Relaxed crystal structures

CrNbO4 (Cmmm), relaxed in r2SCAN+U+rVV10:
{"group": "Cmmm", "cell": {"a": 6.557, "b": 6.453, "c": 3.057}, "sites": [["Cr", "2a", 0, 0, 0], ["Nb", "2c", 0.5, 0, 0.5], ["O", "4g", 0.3042, 0, 0], ["O", "4j", 0, 0.1965, 0.5]]}

CrTaO4 (Cmmm), relaxed in r2SCAN+U+rVV10:
{"group": "Cmmm", "cell": {"a": 6.56, "b": 6.455, "c": 3.057}, "sites": [["Cr", "2a", 0, 0, 0], ["Ta", "2c", 0.5, 0, 0.5], ["O", "4g", 0.3046, 0, 0], ["O", "4j", 0, 0.1966, 0.5]]}

SrCrO2 (P4/mmm), relaxed in r2SCAN+U+rVV10:
{"group": "P4/mmm", "cell": {"a": 3.983, "c": 3.396}, "sites": [["Sr", "1d", 0.5, 0.5, 0.5], ["Cr", "1a", 0, 0, 0], ["O", "2f", 0, 0.5, 0]]}

BaCrO2 (P4/mmm), relaxed in r2SCAN+U+rVV10:
{"group": "P4/mmm", "cell": {"a": 4.041, "c": 3.766}, "sites": [["Ba", "1d", 0.5, 0.5, 0.5], ["Cr", "1a", 0, 0, 0], ["O", "2f", 0, 0.5, 0]]}

Sr2CrO3 (Immm), relaxed in r2SCAN+U+rVV10:
{"group": "Immm", "cell": {"a": 3.478, "b": 3.921, "c": 12.903}, "sites": [["Sr", "4i", 0, 0, 0.3497], ["Cr", "2a", 0, 0, 0], ["O", "2d", 0.5, 0, 0.5], ["O", "4i", 0, 0, 0.1566]]}

SrCrO2 (Cmcm), relaxed in r2SCAN+U+rVV10:
{"group": "Cmcm", "cell": {"a": 3.497, "b": 16.809, "c": 3.939}, "sites": [["Sr", "4c", 0, 0.3276, 0.25], ["Cr", "4c", 0, 0.0614, 0.25], ["O", "4c", 0, 0.1802, 0.25], ["O", "4c", 0, 0.9424, 0.25]]}

SrCrO2 (Cmcm), relaxed in r2SCAN+U+rVV10:
{"group": "Cmcm", "cell": {"a": 5.725, "b": 8.646, "c": 4.701}, "sites": [["Sr", "4c", 0, 0.3524, 0.25], ["Cr", "4a", 0, 0, 0], ["O", "8g", 0.236, 0.0983, 0.25]]}
